Relaxed structures: Pm-3m Ni3Si(111) on P63/mmc Ru(0001)

1 cell of Ni3Si(111) on 3 of Ru(0001), with [1-10] along [1-100]; the film is strained by −4.4% and −4.4% in the plane and +2.9% along its normal. The learned potential PET-MAD placed the film on the substrate, for up to three pairs of terminations. DFT then relaxed up to 6 Å on each side of the interface, with the rest of the substrate held and the rest of the film rigid, and the same atoms of each slab alone.

The interface (18 Ni, 18 Ru and 6 Si atoms), relaxed in r2SCAN+rVV10:
42
Lattice="0 4.6751 0 -4.0487 -2.3375 0 0 0 36" pbc="T T F"
Ru -4.048 -0.78 6.511
Ru -2.698 1.557 6.511
Ru -1.349 3.895 6.511
Ru -2.699 -1.558 8.563
Ru -1.349 0.78 8.563
Ru 0 3.117 8.563
Ru -2.7 1.557 10.714
Ru -0.001 1.557 10.714
Ru -1.35 3.895 10.714
Ru -2.716 -1.565 12.857
Ru -1.37 0.77 12.87
Ru -0.016 3.106 12.864
Ru -2.728 1.549 14.993
Ru -0.02 1.542 14.98
Ru -1.366 3.878 14.976
Ru -2.722 -1.529 17.038
Ru -4.034 0.717 17.054
Ru -1.408 0.745 17.086
Ni -2.76 0.152 19.231
Si -0.657 1.402 19.325
Ni -0.739 3.754 19.273
Ni -2.694 2.459 19.367
Ni -1.426 0.232 21.333
Ni -3.428 -0.972 21.363
Si -3.449 1.361 21.353
Ni -1.393 2.566 21.394
Si -2.086 -0.974 23.443
Ni -0.068 0.185 23.399
Ni -2.089 1.364 23.412
Ni -0.055 2.522 23.427
Ni -2.76 0.2 25.474
Si -0.735 1.367 25.473
Ni -2.762 2.534 25.474
Ni -0.735 3.702 25.475
Ni -3.435 -0.968 27.5
Ni -1.411 0.197 27.503
Ni -1.414 2.538 27.504
Si -3.434 1.369 27.551
Ni -0.054 0.196 29.542
Ni -2.088 1.369 29.546
Ni -0.055 2.545 29.544
Si -2.083 -0.966 29.563

The strained slab of Pm-3m Ni3Si(111) alone (18 Ni and 6 Si atoms), relaxed in r2SCAN+rVV10:
24
Lattice="0 4.6751 0 -4.0487 -2.3375 0 0 0 24" pbc="T T F"
Si -0.841 1.327 6.803
Ni -2.869 0.163 6.87
Ni -2.87 2.487 6.88
Ni -0.834 3.664 6.869
Ni -3.533 -1 8.92
Ni -1.51 0.167 8.911
Si -3.535 1.335 8.886
Ni -1.509 2.507 8.919
Si -2.184 -1.001 10.973
Ni -0.16 0.165 10.96
Ni -2.187 1.336 10.959
Ni -0.159 2.506 10.963
Ni -2.858 0.171 13.019
Si -0.833 1.338 13.018
Ni -2.859 2.506 13.02
Ni -0.832 3.674 13.02
Ni -3.533 -0.997 15.045
Ni -1.509 0.169 15.048
Ni -1.511 2.509 15.049
Si -3.532 1.34 15.096
Si -2.18 -0.995 17.108
Ni -0.152 0.167 17.087
Ni -2.186 1.34 17.091
Ni -0.152 2.516 17.089
